Relaxed structures from a DFT study of the aqueous cleavage of the Si-N bond of Si(NHSiH3)2(NH2)-NH2 (a cluster model of silicon nitride) by F⁻; 3 further explicit waters

They can include metastable forms and fragments. Learned potentials proposed many of the starting structures.

The reactants' complex (1 F, 18 H, 4 N, 3 O and 3 Si atoms, charge -1, singlet), relaxed in B3LYP-D4 in a continuum of water:
29
pbc="F F F"
N -1.007 -1.283 1.338
Si -0.075 0.156 1.1
N 0.113 0.44 -0.579
Si -0.349 1.866 -1.428
N -0.829 1.576 1.75
Si -2.503 1.952 1.93
N 1.455 -0.16 1.85
F 1.439 -1.73 -2.013
O 0.94 -0.88 -4.402
O 0.073 -3.328 -0.404
O 3.195 -1.462 -0.052
H -1.088 -1.63 2.295
H -1.933 -1.295 0.91
H 0.568 -0.298 -1.136
H -0.026 1.665 -2.864
H -1.804 2.159 -1.319
H 0.366 3.086 -0.963
H -0.183 2.282 2.107
H -3.285 1.003 1.1
H -2.787 3.342 1.487
H -2.98 1.836 3.336
H 2.06 0.651 1.991
H 1.43 -0.689 2.724
H 1.132 -1.199 -3.475
H 0.578 0.01 -4.283
H -0.282 -2.672 0.241
H 0.581 -2.77 -1.045
H 2.612 -1.055 0.634
H 2.59 -1.573 -0.828

The products' complex (1 F, 18 H, 4 N, 3 O and 3 Si atoms, charge -1, singlet), relaxed in B3LYP-D4 in a continuum of water:
29
pbc="F F F"
N -1.315 -0.132 -1.384
Si 0.243 0.638 -1.058
N 0.489 1.591 0.41
Si 1.376 1.053 1.791
N 1.624 0.186 -2.04
Si 2.57 -1.24 -1.906
N -1.257 -2.147 1.916
F 0.631 -0.815 -0.035
O -3.079 -0.373 0.786
O -0.138 2.104 -1.952
O -2.113 2.075 1.646
H -1.281 -1.148 -1.455
H -1.827 0.232 -2.187
H 0.563 2.592 0.232
H 0.618 0.104 2.642
H 1.643 2.261 2.625
H 2.699 0.441 1.496
H 1.866 0.817 -2.801
H 3.543 -1.231 -3.038
H 1.792 -2.504 -2.026
H 3.376 -1.347 -0.66
H -0.485 -1.824 1.324
H -0.956 -2.047 2.887
H -2.531 -1.039 1.291
H -1.379 -3.147 1.745
H -2.511 -0.215 -0.02
H -0.349 1.945 -2.882
H -2.574 1.226 1.442
H -1.239 1.945 1.211

An intermediate (1 F, 18 H, 4 N, 3 O and 3 Si atoms, charge -1, singlet), relaxed in B3LYP-D4 in a continuum of water:
29
pbc="F F F"
N 0.971 1.064 -1.506
Si -0.245 0.805 -0.269
N 0.146 -0.179 1.113
Si 0.83 0.375 2.587
N -1.832 1.521 -0.414
Si -2.312 3.054 0.203
N -0.85 -0.807 -1.243
F 0.308 2.223 0.597
O -0.104 -3.35 1.076
O 1.083 -2.824 -1.148
O 2.963 -0.967 -1.061
H 0.773 0.757 -2.457
H 1.376 1.997 -1.54
H 0.005 -1.19 1.067
H -0.023 1.339 3.333
H 2.169 1.01 2.443
H 1.009 -0.817 3.464
H -2.563 1.002 -0.895
H -2.208 3.174 1.682
H -1.565 4.202 -0.379
H -3.747 3.24 -0.153
H -1.664 -1.232 -0.79
H -1.138 -0.6 -2.203
H 0.581 -3.599 1.712
H 0.391 -3.207 0.189
H 1.079 -3.514 -1.827
H -0.115 -1.563 -1.293
H 2.313 -1.732 -1.117
H 2.368 -0.185 -1.17

An intermediate (1 F, 18 H, 4 N, 3 O and 3 Si atoms, charge -1, singlet), relaxed in B3LYP-D4 in a continuum of water:
29
pbc="F F F"
N -0.895 2.073 -0.531
Si -0.514 0.466 0.252
N -1.763 0.454 1.484
Si -1.995 -0.7 2.733
N -0.767 -0.428 -1.233
Si -0.948 -2.122 -1.441
N 1.117 0.992 0.715
F -0.019 -1.201 0.972
O 2.782 0.282 -1.311
O 2.527 -2.058 0.434
O 1.018 2.384 -2.508
H -1.821 2.109 -0.961
H -0.851 2.869 0.108
H -2.387 1.258 1.495
H -0.835 -0.863 3.653
H -2.38 -2.062 2.273
H -3.129 -0.208 3.573
H -0.985 0.133 -2.054
H -1.447 -2.338 -2.831
H 0.304 -2.915 -1.321
H -1.944 -2.746 -0.529
H 1.234 1.999 0.821
H 1.511 0.533 1.534
H 3.638 0.708 -1.151
H 2.774 -1.387 -0.233
H 1.605 -1.809 0.662
H 2.189 0.579 -0.541
H 0.309 2.298 -1.794
H 1.671 1.7 -2.27
